Relaxed crystal structures

BaAg2O4 (Cmmm), relaxed in r2SCAN+rVV10:
{"group": "Cmmm", "cell": {"a": 5.827, "b": 6.767, "c": 5.986}, "sites": [["Ba", "2a", 0, 0, 0], ["Ag", "4j", 0, 0.2635, 0.5], ["O", "8m", 0.25, 0.25, 0.2728]]}

BaAg2C3S2 (P-3m1), relaxed in r2SCAN+rVV10:
{"group": "P-3m1", "cell": {"a": 4.278, "c": 18.356}, "sites": [["C", "6g", 0.3331, 0, 0], ["Ag", "2d", "1/3", "2/3", 0.165], ["S", "2d", "1/3", "2/3", 0.8052], ["Ba", "2c", 0, 0, 0.301], ["S", "2d", "1/3", "2/3", 0.4031], ["Ag", "2d", "1/3", "2/3", 0.5487]]}

BaAgCuO4 (Amm2), relaxed in r2SCAN+rVV10:
{"group": "Amm2", "cell": {"a": 5.857, "b": 5.623, "c": 6.818}, "sites": [["Ba", "2a", 0, 0, 0], ["Ag", "2b", 0.5, 0, 0.2593], ["Cu", "2b", 0.5, 0, 0.7344], ["O", "8f", 0.2815, 0.2695, 0.2429]]}

BaAgCu2O4 (Cmmm), relaxed in r2SCAN+rVV10:
{"group": "Cmmm", "cell": {"a": 11.617, "b": 5.608, "c": 3.721}, "sites": [["Ba", "2c", 0.5, 0, 0.5], ["Ag", "2a", 0, 0, 0], ["Cu", "4g", 0.2483, 0, 0], ["O", "8p", 0.1398, 0.2567, 0]]}

BaAg2O4 (P42/mmc), relaxed in r2SCAN+rVV10:
{"group": "P4_2/mmc", "cell": {"a": 6.702, "c": 5.634}, "sites": [["Ba", "2c", 0, 0.5, 0], ["Ag", "4j", 0.2027, 0, 0], ["O", "8n", 0.2133, 0.2133, 0.25]]}

BaCu2O4 (P42/mmc), no spin, relaxed in r2SCAN+rVV10:
{"group": "P4_2/mmc", "cell": {"a": 6.697, "c": 5.176}, "sites": [["Ba", "2c", 0, 0.5, 0], ["Cu", "4j", 0.1828, 0, 0], ["O", "8n", 0.1953, 0.1953, 0.25]]}

BaAgO2Cl (Fmmm), relaxed in r2SCAN+rVV10:
{"group": "Fmmm", "cell": {"a": 5.898, "b": 6.446, "c": 20.497}, "sites": [["Ba", "8i", 0, 0, 0.146], ["Cl", "8i", 0, 0, 0.3023], ["Ag", "8h", 0, 0.266, 0], ["O", "16j", 0.25, 0.25, 0.0657]]}

BaAgO2Br (Fmmm), relaxed in r2SCAN+rVV10:
{"group": "Fmmm", "cell": {"a": 5.964, "b": 6.557, "c": 21.149}, "sites": [["Ba", "8i", 0, 0, 0.1398], ["Br", "8i", 0, 0, 0.3027], ["Ag", "8h", 0, 0.2668, 0], ["O", "16j", 0.25, 0.25, 0.0632]]}

BaAgO2Cl (Cmcm), relaxed in r2SCAN+rVV10:
{"group": "Cmcm", "cell": {"a": 5.842, "b": 12.39, "c": 5.788}, "sites": [["Ba", "4c", 0, 0.1356, 0.25], ["Ag", "4c", 0, 0.4902, 0.25], ["Cl", "4c", 0, 0.7519, 0.25], ["O", "8e", 0.2661, 0, 0]]}

BaAgO2(NO3) (C2221), relaxed in r2SCAN+rVV10:
{"group": "C222_1", "cell": {"a": 5.829, "b": 14.437, "c": 5.726}, "sites": [["Ba", "4b", 0, 0.1166, 0.25], ["Ag", "4b", 0, 0.4898, 0.25], ["N", "4b", 0, 0.7578, 0.25], ["O", "4b", 0, 0.8441, 0.25], ["O", "8c", 0.0769, 0.7142, 0.0762], ["O", "4a", 0.265, 0, 0], ["O", "4a", 0.7356, 0, 0]]}
